Relaxed structures from a DFT study of interstitial H near the interface of amorphous HfO2 on amorphous InGaZn4O7

They can include metastable forms and reference structures, such as a clean host or a free molecule. Learned potentials proposed many of the starting structures, and made any amorphous part.

A periodic cell (Ga11HHf40In11O157Zn44, net moment 1 μB), relaxed in r2SCAN:
264
Lattice="11 0 0 0 11 0 0 0 26.5684" pbc="T T T"
O 4.381 8.611 0.13
O 10.94 7.099 0.537
O 2.951 6.462 0.657
In 1.461 2.5 0.861
O 6.759 8.963 0.93
O 9.718 9.477 0.873
Zn 7.323 7.107 1.108
Zn 0.155 10.77 1.066
O 6.178 5.539 1.311
Zn 5.901 1.796 1.433
O 1.279 4.467 1.479
Zn 2.867 8.353 1.457
O 1.868 9.954 1.477
O 5.178 10.983 1.496
In 7.99 10.502 1.579
O 10.856 1.554 2.034
Zn 4.428 5.999 1.968
Zn 3.337 0.06 2.127
Zn 10.171 7.907 2.168
O 7.793 1.434 2.3
O 2.627 1.844 2.479
Zn 5.518 9.167 2.532
O 5.396 3.243 2.577
O 8.909 4.112 2.659
Zn 6.929 4.357 2.695
Ga 9.295 2.346 2.777
O 8.426 7.236 2.774
O 4.241 7.788 2.87
Zn 1.477 5.17 3.223
O 3.458 5.405 3.603
O 0.123 6.528 3.621
O 7.067 9.955 3.589
Zn 0.982 1.808 3.727
In 3.737 3.201 3.745
O 10.236 9.185 3.93
O 4.054 10.56 3.961
In 9.069 5.685 4.108
Zn 5.839 0.251 4.411
O 1.71 3.509 4.431
Zn 8.188 8.615 4.385
O 9.932 1.859 4.524
O 7.118 4.865 4.621
Ga 3.639 7.033 4.602
O 2.211 8.36 4.601
Ga 0.415 7.973 4.743
Zn 10.067 10.931 4.762
O 5.05 2.052 5.032
O 1.297 0.297 5.101
Ga 2.786 10.053 5.128
Zn 6.381 3.357 5.477
O 8.291 7.185 5.664
O 5.082 7.4 5.693
Zn 1.071 4.658 5.916
O 10.072 4.949 5.851
Zn 9.568 3.058 6.11
Zn 6.54 6.144 6.084
O 2.425 6.06 6.22
O 8.931 10.421 6.258
O 6.078 10.882 6.428
Ga 1.189 1.349 6.65
O 0.115 7.894 6.554
Zn 5.42 9.01 6.711
Zn 4.706 1.315 6.779
O 7.794 2.433 6.806
O 3.435 9.613 6.824
O 0.447 2.985 6.935
O 5.375 4.521 6.856
Ga 7.72 0.538 7.058
In 9.491 6.538 7.304
O 2.87 1.21 7.414
Zn 10.315 9.532 7.356
Zn 3.721 5.259 7.487
Zn 2.028 7.581 7.474
O 0.147 0.281 7.742
O 7.647 5.555 7.993
O 6.399 8.349 8.341
In 6.607 3.675 8.399
Ga 2.756 10.511 8.406
O 5.241 2.058 8.508
Zn 0.596 3.868 8.73
O 10.712 5.588 8.75
O 1.623 9.066 8.685
O 3.473 6.871 8.822
O 9.599 8.351 8.821
O 7.668 0.299 8.938
O 2.558 4.155 8.853
Zn 3.29 2.379 9.174
Zn 4.605 8.354 9.391
Ga 0.23 0.9 9.481
In 6.682 6.436 9.62
In 7.881 9.279 9.584
O 4.25 10.266 9.572
Zn 5.72 0.587 9.654
O 2.038 0.699 9.831
O 10.65 2.562 9.832
O 5.266 4.882 10.006
In 0.317 8.993 10.242
O 7.37 3.31 10.425
In 3.228 5.483 10.439
O 10.178 10.715 10.414
Ga 10.259 6.013 10.452
Zn 8.106 1.511 10.583
O 5.837 7.867 10.842
O 8.43 6.311 10.898
O 3.947 2.17 11.022
O 0.49 7.18 11.162
Zn 5.505 3.358 11.321
O 6.481 0.708 11.433
In 3.425 0.003 11.514
Zn 8.382 4.429 11.665
O 10.364 4.615 11.691
O 8.19 9.24 11.667
Zn 10.758 2.7 11.771
O 1.676 9.767 11.911
O 2.172 4.562 12.065
O 3.608 6.74 12.205
Zn 9.473 10.67 12.222
O 9.096 1.637 12.319
Zn 2.067 7.939 12.307
Zn 2.649 2.655 12.38
Zn 8.224 7.477 12.573
Ga 5.065 7.797 12.567
O 4.689 9.61 12.561
Zn 6.591 10.158 12.569
H 6.471 1.442 12.862
O 0.954 1.799 12.974
Zn 0.539 5.434 13.066
O 5.088 3.967 13.172
O 3.762 0.905 13.441
O 6.484 6.982 13.436
O 8.163 4.165 13.573
Zn 3.413 5.09 13.603
Zn 1.068 10.836 13.69
O 6.6 1.721 13.83
O 10.185 9.947 13.842
Ga 8.385 2.363 13.926
O 9.468 6.726 13.882
O 1.338 7.081 13.851
Zn 6.412 5.05 14.006
O 7.109 9.55 14.333
O 2.874 3.157 14.39
Zn 10.727 8.115 14.379
Zn 4.117 10.22 14.547
O 10.859 4.269 14.611
Hf 4.718 2.248 14.697
O 4.484 8.172 14.768
O 2.193 9.674 14.863
Hf 1.042 2.664 14.993
O 9.405 1.565 15.213
Hf 9.234 5.294 15.339
O 3.066 5.717 15.443
Hf 8.719 10.31 15.365
Hf 2.566 7.683 15.481
Hf 6.467 7.835 15.547
O 1.016 0.809 15.568
O 7.221 5.885 15.629
O 4.75 0.702 16.023
O 5.054 3.766 16.044
O 8.45 8.35 16.129
O 8.179 3.746 16.213
O 0.633 7.96 16.202
O 7.518 0.498 16.484
O 10.232 10.005 16.605
O 1.774 3.297 16.795
Hf 1.302 10.264 16.868
O 5.349 6.578 17.037
O 5.862 9.111 17.024
Hf 3.338 4.617 17.138
O 9.793 6.032 17.126
O 2.882 8.79 17.223
Hf 8.707 2.067 17.257
Hf 6.573 4.721 17.39
Hf 10.068 8.039 17.484
Hf 5.836 0.083 17.655
O 1.926 0.696 18.079
O 10.221 3.513 18.079
Hf 4.454 7.934 18.215
O 10.156 1.03 18.289
O 7.227 2.901 18.346
O 2.934 6.234 18.296
Hf 0.887 2.299 18.521
O 4.86 4.277 18.504
O 7.661 5.816 18.741
O 0.285 9.413 18.663
O 8.711 8.683 18.916
O 7.518 0.345 18.953
O 4.732 9.894 18.974
O 5.079 1.497 19.205
O 2.302 3.805 19.195
Hf 9.541 5.109 19.19
O 0.264 6.856 19.319
Hf 9.359 10.607 19.571
O 5.619 7.421 19.841
Hf 4.17 3.231 20.093
Hf 1.821 5.676 20.082
Hf 7.195 1.999 20.328
Hf 7.642 7.696 20.306
O 8.632 3.646 20.396
Hf 1.054 8.773 20.377
O 0.623 1.997 20.524
O 2.748 7.571 20.597
O 2.38 10.313 20.563
Hf 4.341 10.976 20.56
O 10.935 4.672 20.73
O 8.974 1.127 20.843
O 8.966 6.408 20.935
O 5.878 3.42 21.111
O 10.868 10.349 21.063
O 3.318 1.671 21.191
O 3.547 4.993 21.185
O 8.336 9.521 21.281
O 6.159 0.511 21.415
Hf 10.005 2.742 21.574
Hf 4.671 7.383 21.678
Hf 1.569 0.711 21.852
O 4.689 9.449 21.898
O 10.942 7.99 22.059
O 6.691 7.99 22.165
O 1.39 5.944 22.306
Hf 10.201 5.898 22.474
O 5.724 5.882 22.637
O 7.829 2.529 22.663
Hf 6.574 10.043 22.724
O 10.824 1.153 22.949
Hf 9.869 9.868 22.852
O 1.716 3.253 22.964
Hf 6.528 4.069 22.977
O 1.633 9.721 23.013
Hf 2.938 4.678 23.14
O 10.284 3.945 23.202
O 8.257 5.487 23.436
O 3.548 7.281 23.364
Hf 1.519 7.71 23.467
O 4.608 3.481 23.632
O 8.268 10.89 23.553
O 2.343 0.994 23.795
O 8.82 8.265 23.778
Hf 7.092 7.075 24.099
O 5.713 0.588 24.224
Hf 0.529 2.461 24.498
O 10.936 6.714 24.463
O 6.042 8.885 24.506
Hf 7.743 1.505 24.657
O 10.767 9.668 24.735
Hf 4.05 1.884 24.858
Zn 9.128 4.14 24.901
O 2.44 5.671 24.857
O 7.174 3.578 24.971
Hf 1.831 10.425 25.017
O 9.532 2.092 25.104
O 5.583 6.106 25.251
O 2.127 8.402 25.291
Hf 3.895 7.154 25.477
O 2.387 2.906 25.599
Hf 9.837 8.091 25.64
O 10.971 4.101 25.737
O 3.654 0.023 25.766
O 8.171 7.002 25.909
O 0.801 0.873 26.058
Hf 5.551 10.178 26.068
O 7.294 0.364 26.301
Zn 5.903 4.395 26.271
O 5.113 2.593 26.373
Hf 1.087 5.627 26.412

A periodic cell (Ga11HHf40In11O157Zn44, net moment 1 μB), relaxed in r2SCAN:
264
Lattice="11 0 0 0 11 0 0 0 26.5684" pbc="T T T"
O 4.389 8.608 0.127
O 10.946 7.106 0.543
O 2.953 6.458 0.657
In 1.477 2.505 0.852
O 6.769 8.962 0.914
O 9.713 9.486 0.862
Zn 7.34 7.105 1.113
Zn 0.142 10.782 1.054
O 6.175 5.544 1.301
Zn 5.903 1.789 1.44
O 1.879 9.966 1.379
O 1.284 4.466 1.472
Zn 2.869 8.356 1.459
O 5.177 10.973 1.518
In 7.989 10.501 1.591
O 10.863 1.56 2.013
Zn 4.431 6 1.973
Zn 3.326 0.045 2.134
Zn 10.168 7.919 2.173
O 7.802 1.438 2.298
O 2.632 1.841 2.47
Zn 5.537 9.127 2.518
O 5.41 3.239 2.587
O 8.919 4.121 2.64
Zn 6.945 4.36 2.665
Ga 9.304 2.355 2.76
O 8.425 7.251 2.769
O 4.234 7.786 2.864
Zn 1.468 5.167 3.219
O 3.451 5.402 3.596
O 0.116 6.511 3.626
O 7.048 9.95 3.574
Zn 0.987 1.826 3.714
In 3.733 3.204 3.735
O 10.265 9.173 3.887
O 3.991 10.554 3.984
In 9.063 5.701 4.098
Zn 5.783 0.231 4.37
O 1.713 3.515 4.426
Zn 8.214 8.687 4.447
O 9.963 1.868 4.496
O 2.19 8.346 4.539
O 7.115 4.874 4.588
Ga 3.607 7.02 4.608
Ga 0.406 7.955 4.749
Zn 10.143 10.933 4.709
O 5.021 2.038 5.021
O 1.275 0.285 5.082
Ga 2.742 10.015 5.154
Zn 6.365 3.349 5.395
O 8.293 7.189 5.649
O 5.064 7.38 5.678
O 10.073 4.955 5.843
Zn 1.07 4.678 5.908
Zn 6.542 6.141 6.049
Zn 9.584 3.061 6.077
O 8.9 10.363 6.09
O 2.412 6.089 6.226
O 6.003 10.834 6.373
Ga 1.19 1.336 6.634
O 0.11 7.931 6.561
O 7.785 2.395 6.686
Zn 5.37 8.973 6.716
Zn 4.687 1.306 6.77
O 5.383 4.502 6.82
Ga 7.694 0.476 6.913
O 0.469 2.983 6.917
O 3.279 9.467 6.875
In 9.493 6.565 7.299
O 2.861 1.113 7.402
Zn 3.737 5.274 7.446
Zn 10.204 9.551 7.36
Zn 1.998 7.657 7.526
O 0.105 0.285 7.702
O 7.678 5.516 7.934
In 6.686 3.62 8.286
O 6.36 8.331 8.324
O 5.25 2.04 8.505
Ga 2.656 10.435 8.46
O 7.692 0.255 8.734
Zn 0.655 3.878 8.702
O 10.725 5.581 8.725
O 2.621 4.13 8.837
O 3.484 6.898 8.807
O 9.411 8.383 8.755
O 1.46 9.062 8.858
Zn 3.288 2.328 9.163
Ga 0.229 0.921 9.434
Zn 4.638 8.349 9.396
Zn 5.754 0.516 9.58
In 6.751 6.446 9.551
O 4.199 10.24 9.582
O 2.028 0.748 9.828
O 10.685 2.6 9.815
In 7.705 9.336 9.787
O 5.33 4.92 9.952
O 7.417 3.12 10.324
In 10.93 8.94 10.311
Zn 8.292 1.347 10.407
In 3.287 5.516 10.397
Ga 10.265 5.905 10.442
O 10.084 10.892 10.395
O 6.034 7.972 10.828
O 8.415 6.113 10.881
O 4.054 2.037 11.012
Zn 5.535 3.289 11.016
O 6.901 0.012 11.104
O 0.468 7.113 11.153
O 8.909 8.873 11.513
In 3.32 10.963 11.512
Zn 8.39 4.244 11.626
O 10.389 4.545 11.719
Zn 10.786 2.63 11.768
O 2.322 4.559 11.993
O 1.575 9.796 11.952
O 3.687 6.864 12.141
Zn 2.038 7.953 12.184
O 9.075 1.616 12.324
Zn 9.38 10.633 12.25
Zn 2.788 2.679 12.379
Zn 8.29 7.37 12.534
Ga 5.166 7.931 12.513
O 4.7 9.716 12.586
Zn 6.366 10.786 12.941
O 1.042 1.84 12.972
O 5.429 3.793 12.998
H 6.064 3.034 13.139
Zn 0.262 5.589 13.112
O 6.519 7.03 13.427
O 3.72 0.916 13.501
O 8.176 4.115 13.576
Zn 3.059 5.334 13.602
Zn 1.03 10.883 13.691
O 1.408 7.08 13.806
O 6.532 1.653 13.872
Ga 8.311 2.288 13.913
O 9.573 6.66 13.883
O 10.19 9.986 13.885
Zn 6.472 5.124 13.981
O 2.994 3.269 14.344
O 7.126 9.61 14.308
Zn 10.75 8.16 14.366
Zn 4.048 10.219 14.574
O 10.905 4.271 14.672
Hf 4.735 2.164 14.806
O 4.496 8.235 14.802
O 2.141 9.721 14.905
Hf 1.161 2.724 14.959
O 9.325 1.523 15.228
Hf 9.255 5.257 15.399
Hf 8.726 10.336 15.383
O 3.079 5.783 15.469
Hf 2.568 7.749 15.503
O 1.004 0.896 15.6
O 7.251 5.908 15.625
Hf 6.482 7.865 15.554
O 5.106 3.787 16.015
O 4.698 0.669 16.113
O 8.468 8.35 16.108
O 8.188 3.754 16.249
O 0.624 7.933 16.178
O 7.503 0.476 16.542
O 10.244 10.012 16.622
O 1.867 3.318 16.788
Hf 1.297 10.32 16.89
O 5.356 6.57 17.036
Hf 3.387 4.66 17.146
O 5.889 9.099 17.061
O 9.8 6.04 17.154
O 2.879 8.813 17.247
Hf 8.715 2.055 17.266
Hf 6.595 4.721 17.401
Hf 10.084 8.053 17.491
Hf 5.851 0.067 17.721
O 1.951 0.726 18.096
O 10.246 3.527 18.071
Hf 4.465 7.928 18.231
O 10.169 1.038 18.299
O 2.966 6.255 18.325
O 7.241 2.891 18.363
Hf 0.908 2.332 18.517
O 4.883 4.261 18.502
O 0.304 9.422 18.667
O 7.671 5.819 18.752
O 8.722 8.688 18.916
O 7.523 0.334 19.004
O 4.745 9.875 19.016
O 5.086 1.489 19.227
O 2.316 3.824 19.203
Hf 9.555 5.115 19.206
O 0.286 6.87 19.325
Hf 9.376 10.612 19.591
O 5.629 7.412 19.849
Hf 4.179 3.231 20.104
Hf 1.83 5.682 20.106
Hf 7.655 7.702 20.312
Hf 7.213 2.003 20.358
O 8.654 3.651 20.401
Hf 1.069 8.78 20.388
O 0.644 2.005 20.516
O 2.756 7.577 20.627
O 2.393 10.322 20.58
Hf 4.351 10.977 20.593
O 10.954 4.679 20.731
O 9 1.137 20.856
O 8.98 6.416 20.94
O 5.887 3.431 21.114
O 10.884 10.354 21.073
O 3.335 1.68 21.21
O 3.556 4.987 21.2
O 8.356 9.524 21.288
O 6.171 0.517 21.438
Hf 10.036 2.753 21.575
Hf 4.685 7.388 21.693
Hf 1.581 0.723 21.868
O 4.702 9.452 21.923
O 10.957 7.992 22.062
O 6.706 7.995 22.168
O 1.399 5.938 22.316
Hf 10.204 5.91 22.494
O 5.742 5.889 22.638
O 7.826 2.532 22.66
Hf 6.595 10.044 22.738
O 1.711 3.232 22.946
Hf 9.891 9.87 22.866
O 10.832 1.16 22.95
Hf 6.532 4.074 22.986
O 1.634 9.724 23.029
Hf 2.931 4.66 23.15
O 10.29 3.954 23.204
O 8.267 5.489 23.443
O 3.564 7.283 23.376
Hf 1.537 7.711 23.471
O 4.613 3.481 23.633
O 8.287 10.893 23.564
O 2.357 0.985 23.807
O 8.837 8.264 23.779
Hf 7.102 7.079 24.106
O 5.726 0.59 24.228
Hf 0.532 2.459 24.504
O 10.945 6.72 24.466
O 6.066 8.892 24.512
Hf 7.747 1.506 24.665
O 10.774 9.677 24.752
Hf 4.061 1.88 24.86
Zn 9.134 4.143 24.908
O 2.442 5.668 24.855
O 7.181 3.578 24.976
Hf 1.845 10.42 25.045
O 9.537 2.097 25.106
O 5.592 6.104 25.246
O 2.132 8.392 25.296
Hf 3.901 7.145 25.485
O 2.398 2.917 25.585
O 10.978 4.106 25.735
Hf 9.844 8.098 25.651
O 3.672 0.028 25.774
O 8.182 6.998 25.91
O 0.806 0.888 26.049
Hf 5.563 10.176 26.077
O 7.295 0.375 26.312
Zn 5.905 4.393 26.272
O 5.116 2.592 26.379
Hf 1.09 5.634 26.414

A periodic cell (Ga11HHf40In11O157Zn44, charge -1), relaxed in r2SCAN:
264
Lattice="11 0 0 0 11 0 0 0 26.5684" pbc="T T T"
O 4.381 8.62 0.154
O 10.947 7.114 0.558
O 2.945 6.48 0.676
In 1.455 2.506 0.849
O 6.776 8.962 0.905
O 9.713 9.491 0.871
Zn 7.346 7.099 1.114
Zn 0.154 10.774 1.056
O 6.176 5.543 1.324
Zn 5.905 1.787 1.419
O 1.282 4.47 1.481
Zn 2.857 8.361 1.472
O 1.856 9.957 1.506
O 5.168 10.973 1.53
In 7.989 10.503 1.588
O 10.851 1.564 2.03
Zn 4.426 6.01 1.973
Zn 3.324 0.056 2.156
Zn 10.161 7.921 2.179
O 7.796 1.43 2.33
O 2.621 1.856 2.477
Zn 5.546 9.123 2.497
O 5.392 3.237 2.564
O 8.894 4.114 2.692
Zn 6.917 4.358 2.71
Ga 9.296 2.351 2.792
O 8.423 7.25 2.783
O 4.247 7.792 2.886
Zn 1.47 5.163 3.227
O 3.452 5.41 3.614
O 7.049 9.942 3.574
Zn 0.988 1.836 3.718
In 3.741 3.207 3.74
O 0.114 6.492 3.652
O 10.276 9.163 3.894
O 3.986 10.584 4.01
In 9.035 5.712 4.129
Zn 5.792 0.236 4.356
O 9.975 1.868 4.523
O 1.725 3.516 4.452
Zn 8.224 8.714 4.494
O 7.08 4.881 4.631
Ga 3.627 7.032 4.613
O 2.198 8.341 4.563
Zn 10.171 10.927 4.715
Ga 0.411 7.941 4.76
O 5.044 2.06 5.018
O 1.269 0.286 5.091
Ga 2.741 10.02 5.168
Zn 6.386 3.354 5.504
O 8.281 7.194 5.675
O 5.058 7.364 5.718
Zn 1.052 4.687 5.929
O 10.052 4.956 5.862
Zn 9.57 3.065 6.118
Zn 6.535 6.13 6.125
O 8.905 10.345 6.067
O 2.388 6.088 6.269
O 6.018 10.833 6.356
Ga 1.179 1.356 6.637
O 0.097 7.922 6.563
Zn 4.677 1.291 6.743
O 7.783 2.4 6.695
Zn 5.37 8.976 6.737
Ga 7.713 0.489 6.887
O 0.472 3.005 6.94
O 5.343 4.481 6.889
O 3.304 9.476 6.875
In 9.47 6.567 7.332
O 2.854 1.113 7.367
Zn 10.236 9.562 7.373
Zn 3.712 5.297 7.497
Zn 1.987 7.641 7.568
O 0.059 0.335 7.691
O 7.625 5.519 7.96
O 6.352 8.327 8.331
O 5.227 1.984 8.486
In 6.538 3.654 8.474
Ga 2.665 10.45 8.451
O 7.74 0.253 8.689
Zn 0.665 3.89 8.749
O 10.7 5.57 8.732
O 9.43 8.38 8.74
O 1.424 9.103 8.796
O 2.627 4.141 8.886
O 3.491 6.882 8.865
Zn 3.327 2.348 9.199
Ga 0.23 0.952 9.436
Zn 5.781 0.463 9.512
Zn 4.642 8.342 9.451
In 6.739 6.439 9.615
O 4.191 10.235 9.568
O 2.036 0.768 9.792
In 7.748 9.313 9.752
O 10.699 2.62 9.85
O 5.392 4.856 10.032
In 10.967 8.973 10.345
Zn 8.268 1.32 10.427
O 7.399 3.091 10.393
O 10.1 10.908 10.388
In 3.373 5.453 10.477
Ga 10.296 5.917 10.47
O 6.059 7.983 10.846
O 8.441 6.121 10.873
O 4.024 2.109 11.034
O 6.916 10.891 10.982
O 0.544 7.12 11.071
In 3.323 0.019 11.516
Zn 5.687 3.057 11.543
O 8.969 8.882 11.49
Zn 8.418 4.257 11.643
O 10.422 4.563 11.735
Zn 10.67 2.615 11.835
O 1.587 9.798 11.889
O 2.292 4.614 12.096
O 3.731 6.89 12.086
Zn 2.096 7.96 12.135
O 8.99 1.608 12.332
Zn 9.383 10.662 12.257
Zn 2.725 2.685 12.415
Zn 8.326 7.4 12.526
O 4.678 9.736 12.542
Ga 5.172 7.96 12.559
Zn 6.356 10.75 12.823
O 0.995 1.858 12.991
O 6.289 1.703 13.087
Zn 0.583 5.478 13.057
O 5.142 4.112 13.176
O 6.577 7.1 13.421
O 3.647 0.957 13.466
O 8.184 4.141 13.565
Zn 3.489 5.158 13.64
Zn 1.061 10.922 13.685
O 1.411 7.163 13.755
Ga 7.952 2.296 13.91
O 9.576 6.706 13.858
O 10.243 10.007 13.854
Zn 6.508 5.152 13.955
Zn 10.768 8.168 14.296
O 7.153 9.699 14.256
O 2.998 3.237 14.41
Hf 4.896 2.307 14.623
Zn 4.088 10.321 14.581
O 10.972 4.324 14.657
O 4.519 8.251 14.708
O 2.179 9.798 14.894
Hf 1.178 2.747 14.993
O 9.19 1.525 15.122
H 6.81 2.499 15.189
Hf 9.31 5.312 15.336
Hf 8.756 10.381 15.338
Hf 2.578 7.767 15.402
O 3.074 5.809 15.46
Hf 6.504 7.878 15.528
O 0.921 0.935 15.643
O 7.268 5.929 15.604
O 4.863 0.731 15.945
O 5.044 3.864 16.067
O 0.644 7.976 16.137
O 8.461 8.379 16.081
O 8.306 3.896 16.359
O 7.603 0.397 16.648
O 10.254 10.033 16.597
O 1.852 3.346 16.834
Hf 1.299 10.313 16.858
O 5.388 6.607 17.01
O 5.864 9.134 17.004
Hf 3.393 4.67 17.127
O 9.844 6.078 17.131
Hf 8.745 2.1 17.165
O 2.894 8.792 17.185
Hf 6.594 4.732 17.357
Hf 10.08 8.082 17.433
Hf 5.854 0.096 17.663
O 1.945 0.711 18.093
O 10.281 3.535 18.086
Hf 4.464 7.95 18.186
O 10.112 1.056 18.302
O 7.213 2.791 18.284
O 2.995 6.258 18.368
Hf 0.91 2.324 18.525
O 4.894 4.296 18.533
O 0.319 9.409 18.631
O 7.672 5.821 18.744
O 8.745 8.661 18.919
O 4.706 9.902 18.959
O 7.421 0.216 19.093
O 5.066 1.506 19.221
Hf 9.555 5.117 19.174
O 2.304 3.808 19.258
O 0.304 6.866 19.365
Hf 9.327 10.615 19.562
O 5.617 7.434 19.837
Hf 4.181 3.243 20.096
Hf 1.843 5.687 20.105
Hf 7.181 1.973 20.292
O 8.624 3.625 20.349
Hf 7.645 7.688 20.294
Hf 1.039 8.767 20.366
O 0.603 1.998 20.525
O 2.373 10.313 20.566
Hf 4.333 10.973 20.56
O 10.915 4.678 20.749
O 2.724 7.584 20.676
O 8.954 1.118 20.854
O 8.961 6.401 20.941
O 10.85 10.337 21.05
O 5.894 3.406 21.122
O 3.31 1.671 21.193
O 3.587 5.029 21.213
O 8.331 9.509 21.3
O 6.127 0.534 21.462
Hf 9.976 2.743 21.567
Hf 4.675 7.362 21.674
Hf 1.563 0.716 21.836
O 4.692 9.435 21.891
O 10.935 7.983 22.072
O 6.691 7.977 22.168
O 1.393 5.93 22.329
Hf 10.211 5.892 22.465
O 7.873 2.542 22.689
O 5.742 5.874 22.665
Hf 6.571 10.036 22.716
Hf 9.865 9.864 22.847
O 10.823 1.15 22.951
O 1.738 3.263 22.97
Hf 6.538 4.057 22.978
O 1.62 9.726 23.011
O 10.297 3.933 23.208
Hf 2.96 4.687 23.157
O 8.272 5.481 23.447
O 3.563 7.269 23.378
Hf 1.534 7.714 23.452
O 4.62 3.474 23.639
O 8.264 10.88 23.569
O 2.344 0.995 23.79
O 8.821 8.261 23.792
Hf 7.095 7.069 24.099
O 5.713 0.589 24.25
Hf 0.532 2.47 24.483
O 10.962 6.722 24.485
O 6.036 8.884 24.514
Hf 7.754 1.505 24.662
O 10.764 9.674 24.742
Hf 4.049 1.879 24.856
Zn 9.13 4.142 24.899
O 2.465 5.664 24.885
O 7.171 3.575 24.985
Hf 1.823 10.429 25.004
O 9.537 2.093 25.121
O 5.586 6.116 25.274
O 2.139 8.411 25.281
Hf 3.899 7.165 25.487
O 2.385 2.904 25.595
Hf 9.843 8.09 25.641
O 10.976 4.107 25.745
O 3.648 0.02 25.772
O 8.184 6.986 25.915
O 0.804 0.875 26.06
Hf 5.55 10.182 26.067
O 7.274 0.396 26.333
Zn 5.897 4.396 26.276
O 5.095 2.599 26.382
Hf 1.085 5.64 26.412
